Relaxed structures: Fd-3m Ca2Nb2O7(110) on Pm-3m BaSnO3(110)

1 cell of Ca2Nb2O7(110) on 3 of BaSnO3(110), with [1-10] along [1-11]; the film is strained by −3.0% and −3.0% in the plane and +2.1% along its normal. The learned potential PET-MAD placed the film on the substrate, for up to three pairs of terminations. DFT then relaxed up to 6 Å on each side of the interface, with the rest of the substrate held and the rest of the film rigid, and the same atoms of each slab alone.

The interface (21 Ba, 20 Ca, 20 Nb, 133 O and 21 Sn atoms), relaxed in r2SCAN+rVV10:
215
Lattice="4.1233 5.8312 0 -8.2465 5.8312 0 0 0 53.76" pbc="T T F"
O -6.184 4.471 6.622
O -2.061 4.47 6.622
O 2.063 4.471 6.622
Ba -4.122 5.684 7.63
Ba 0.001 5.684 7.63
Ba -4.122 11.515 7.63
O 0.001 2.621 7.774
O -4.122 8.452 7.774
O 0.001 8.452 7.774
Sn -2.06 2.974 7.871
Sn 2.063 2.974 7.871
Sn -2.06 8.805 7.871
O -6.185 7.136 9.069
O -2.061 7.136 9.069
O 2.062 7.136 9.069
O -2.065 4.23 9.442
O 2.058 4.23 9.442
O -2.065 10.061 9.442
O -0.001 0.017 10.701
Sn -6.185 5.826 10.705
O -4.124 5.848 10.701
Sn -2.062 5.826 10.705
O -0.001 5.848 10.701
Sn 2.061 5.826 10.705
Ba -0.002 2.889 10.751
Ba -4.126 8.72 10.751
Ba -0.003 8.72 10.751
O -2.062 1.458 12.174
O -6.185 4.373 12.174
O -2.062 4.373 12.174
O 2.062 4.373 12.174
O -6.185 7.289 12.174
O -2.062 7.289 12.174
Ba 0 0 13.632
O -4.123 2.916 13.632
Sn -2.062 2.916 13.632
O 0 2.916 13.632
Sn 2.062 2.916 13.632
Ba -4.123 5.831 13.632
Ba 0 5.831 13.632
O -4.123 8.747 13.632
Sn -2.062 8.747 13.632
O -2.062 1.458 15.089
O -6.185 4.373 15.089
O -2.062 4.373 15.089
O 2.062 4.373 15.089
O -6.185 7.289 15.089
O -2.062 7.289 15.089
O 0 0 16.547
Ba -4.123 2.916 16.547
Ba 0 2.916 16.547
Sn -6.185 5.831 16.547
O -4.123 5.831 16.547
Sn -2.062 5.831 16.547
O 0 5.831 16.547
Sn 2.062 5.831 16.547
Ba -4.123 8.747 16.547
O -2.062 1.458 18.005
O -6.185 4.373 18.005
O -2.062 4.373 18.005
O 2.062 4.373 18.005
O -6.185 7.289 18.005
O -2.062 7.289 18.005
Ba 0 0 19.463
O -4.123 2.916 19.463
Sn -2.062 2.916 19.463
O 0 2.916 19.463
Sn 2.062 2.916 19.463
Ba -4.123 5.831 19.463
Ba 0 5.831 19.463
O -4.123 8.747 19.463
Sn -2.062 8.747 19.463
O -2.062 1.458 20.92
O -6.185 4.373 20.92
O -2.062 4.373 20.92
O 2.062 4.373 20.92
O -6.185 7.289 20.92
O -2.062 7.289 20.92
O 0.01 0.056 22.344
Ba -0.007 2.898 22.349
O -4.125 5.789 22.31
Ba -4.118 8.7 22.301
Ba -4.125 2.925 22.355
Sn -6.172 5.831 22.39
Sn -2.091 5.809 22.422
Sn 2.082 5.841 22.37
O -0.005 5.876 22.403
O 2.092 4.255 23.637
O -2.215 10.086 23.661
O -1.989 4.244 23.768
O -6.126 7.212 23.938
O 2.156 7.212 23.931
O -2.176 7.166 24.04
Ba -0.103 5.75 25.236
O -0.077 8.575 25.164
Sn -6.064 8.85 25.186
Sn -2.1 8.854 25.228
Sn -2.164 2.835 25.326
Ba -8.092 5.88 25.396
O 0.236 2.735 25.587
O -4.133 8.442 25.558
Ba -4.029 5.683 26.047
O 2.196 4.696 26.311
O -6.154 4.473 26.526
O -1.98 4.288 26.615
O -2.051 1.483 26.921
Ca -0.296 3.106 27.933
O 0.064 5.558 27.861
Nb 1.872 5.702 27.994
O -0.126 0.286 28.324
O 2.041 3.739 28.625
O -5.909 6.985 29.251
O -3.527 9.598 29.589
Nb -7.249 5.679 29.761
O -0.943 3.433 29.936
O -3.447 5.283 29.872
O 1.677 6.176 29.884
Nb -5.15 8.674 29.899
Ca -1.05 5.74 29.963
Ca -3.122 2.861 30.058
O -0.943 7.858 30.065
O -0.077 0.431 31.143
O 2.248 3.745 31.296
O -5.98 5.157 31.277
O -4.306 7.641 31.383
Nb -4.14 5.701 31.499
Nb 2.079 5.754 31.783
Ca -2.037 8.604 31.764
Ca -0.039 2.868 31.891
O -2.213 1.75 32.188
O -3.828 3.857 32.182
O 0.288 5.325 32.151
O -2.278 6.092 32.202
O 1.042 2.078 33.64
Nb -3.086 2.866 33.642
O -1.395 3.827 33.613
O 2.726 5.323 33.569
Nb -1.071 5.751 33.62
O -0.554 7.603 33.595
Ca -7.078 5.696 33.663
O -4.649 6.085 33.66
Ca -5.077 8.541 33.654
O -3.028 9.334 33.654
O -2.262 1.779 35.071
O -3.87 3.849 35.07
O 0.241 5.31 35.069
O -2.247 6.143 35.077
Ca 0.026 2.812 35.496
Nb -4.096 5.729 35.495
Nb 2.087 5.73 35.492
Ca -2.038 8.646 35.495
O -0.187 0.315 35.917
O 2.316 3.85 35.919
O -5.944 5.314 35.92
O -4.325 7.61 35.917
Ca -3.067 2.813 37.372
O -0.98 3.526 37.373
O -3.541 5.33 37.373
Nb -7.191 5.731 37.374
Ca -1.001 5.73 37.374
O 1.531 6.127 37.373
O -6.768 7.618 37.376
O -1.031 7.934 37.374
Nb -5.128 8.645 37.373
O -3.495 9.677 37.371
O -0.185 0.312 38.835
O 2.315 3.849 38.828
O -5.944 5.31 38.828
O -4.323 7.611 38.829
Ca 0.023 2.815 39.253
Nb -4.098 5.73 39.251
Nb 2.088 5.729 39.253
Ca -2.035 8.643 39.254
O -2.263 1.778 39.675
O -3.868 3.85 39.677
O 0.241 5.314 39.678
O -2.249 6.146 39.675
O 1.031 2.103 41.132
Nb -3.067 2.813 41.131
O -1.433 3.846 41.129
O 2.644 5.33 41.131
Ca -7.186 5.73 41.132
Nb -1.006 5.731 41.133
O -4.654 6.127 41.132
O -0.583 7.618 41.134
Ca -5.129 8.644 41.13
O -3.042 9.357 41.132
O -2.184 1.749 42.578
O -3.821 3.845 42.554
O 0.292 5.25 42.58
O -2.228 6.095 42.556
Ca -0.064 2.875 42.88
Nb 2.054 5.752 42.929
Ca -1.987 8.611 43.01
Nb -4.067 5.706 43.205
O -0.147 0.37 43.528
O 2.274 3.791 43.528
O -5.944 5.243 43.507
O -4.244 7.634 43.514
O -0.866 7.819 44.688
O 1.495 6.149 44.819
O -0.85 3.434 44.863
O -3.413 5.246 44.85
Nb -7.274 5.689 44.924
Nb -5.112 8.74 44.922
Ca -3.092 2.893 44.96
Ca -1.087 5.729 44.954
O -3.401 9.617 45.139
O -6.143 7.18 45.449
O -0.15 0.252 46.395
O 2.388 3.84 46.395
Nb 1.855 5.894 46.631
Ca 0.007 2.83 46.689
O -2.165 1.819 47.138
O 0.233 5.214 47.135

The strained slab of Fd-3m Ca2Nb2O7(110) alone (20 Ca, 20 Nb and 70 O atoms), relaxed in r2SCAN+rVV10:
110
Lattice="4.1233 5.8312 0 -8.2465 5.8312 0 0 0 33.6" pbc="T T F"
O -2.141 1.79 7.02
O 0.264 5.19 7.019
Ca 0.011 2.819 7.451
Nb 1.878 5.872 7.535
O -0.121 0.224 7.76
O 2.414 3.809 7.76
O -6.094 7.136 8.71
O -3.403 9.607 9.071
Ca -3.049 2.817 9.231
Nb -7.267 5.682 9.236
Ca -1.008 5.703 9.233
Nb -5.114 8.726 9.236
O -0.804 3.394 9.305
O -3.389 5.222 9.268
O 1.515 6.127 9.343
O -0.856 7.804 9.466
O -0.138 0.387 10.604
O 2.254 3.768 10.605
O -5.938 5.231 10.689
O -4.245 7.623 10.688
Nb -4.066 5.7 10.877
Ca -1.985 8.603 11.111
Ca -0.033 2.848 11.317
Nb 2.067 5.736 11.273
O -2.199 1.733 11.608
O -3.821 3.849 11.596
O 0.297 5.263 11.61
O -2.238 6.085 11.598
Nb -3.099 2.865 13.042
O -1.394 3.81 13.044
O 2.736 5.265 12.997
Nb -1.072 5.732 13.045
O -0.542 7.581 13.02
O -2.993 9.315 13.038
O 1.073 2.067 13.051
Ca -7.03 5.68 13.058
O -4.617 6.09 13.076
Ca -5.035 8.502 13.058
O -2.257 1.769 14.491
O -3.865 3.839 14.49
O 0.246 5.299 14.489
O -2.242 6.133 14.497
Ca 0.031 2.802 14.915
Nb -4.092 5.718 14.915
Nb 2.092 5.72 14.912
Ca -2.033 8.636 14.915
O -0.182 0.304 15.337
O 2.321 3.839 15.338
O -5.939 5.304 15.34
O -4.32 7.599 15.337
Ca -3.063 2.803 16.792
O -0.975 3.515 16.793
O -3.536 5.32 16.793
Nb -7.186 5.72 16.794
Ca -0.996 5.72 16.794
O 1.535 6.117 16.793
O -6.763 7.608 16.796
O -1.026 7.924 16.794
Nb -5.124 8.634 16.793
O -3.49 9.667 16.791
O 2.319 3.839 18.248
O -5.939 5.299 18.247
O -4.319 7.6 18.249
O -0.18 0.302 18.255
Ca 0.028 2.804 18.673
Nb -4.093 5.72 18.67
Nb 2.093 5.718 18.673
Ca -2.031 8.633 18.674
O -2.258 1.768 19.095
O -3.864 3.84 19.097
O 0.245 5.304 19.098
O -2.244 6.136 19.095
O -1.429 3.835 20.549
O 1.036 2.092 20.552
Nb -3.062 2.803 20.551
O 2.649 5.32 20.551
Ca -7.181 5.72 20.552
Nb -1.001 5.72 20.553
O -4.649 6.117 20.552
O -0.578 7.608 20.554
Ca -5.124 8.634 20.55
O -3.037 9.347 20.552
O -2.179 1.739 21.997
O -3.816 3.835 21.974
O 0.297 5.24 22
O -2.223 6.085 21.976
Ca -0.059 2.864 22.3
Nb 2.059 5.742 22.349
Ca -1.983 8.601 22.43
Nb -4.063 5.696 22.625
O -0.143 0.36 22.948
O 2.279 3.781 22.948
O -5.939 5.233 22.927
O -4.239 7.623 22.934
O -0.862 7.808 24.108
O 1.499 6.139 24.239
O -0.846 3.424 24.283
O -3.409 5.235 24.27
Nb -7.269 5.679 24.344
Nb -5.107 8.73 24.342
Ca -3.088 2.882 24.38
Ca -1.082 5.719 24.374
O -3.396 9.607 24.559
O -6.138 7.17 24.869
O -0.146 0.241 25.815
O 2.393 3.829 25.815
Ca 0.011 2.82 26.109
Nb 1.86 5.883 26.051
O -2.161 1.808 26.558
O 0.237 5.204 26.555
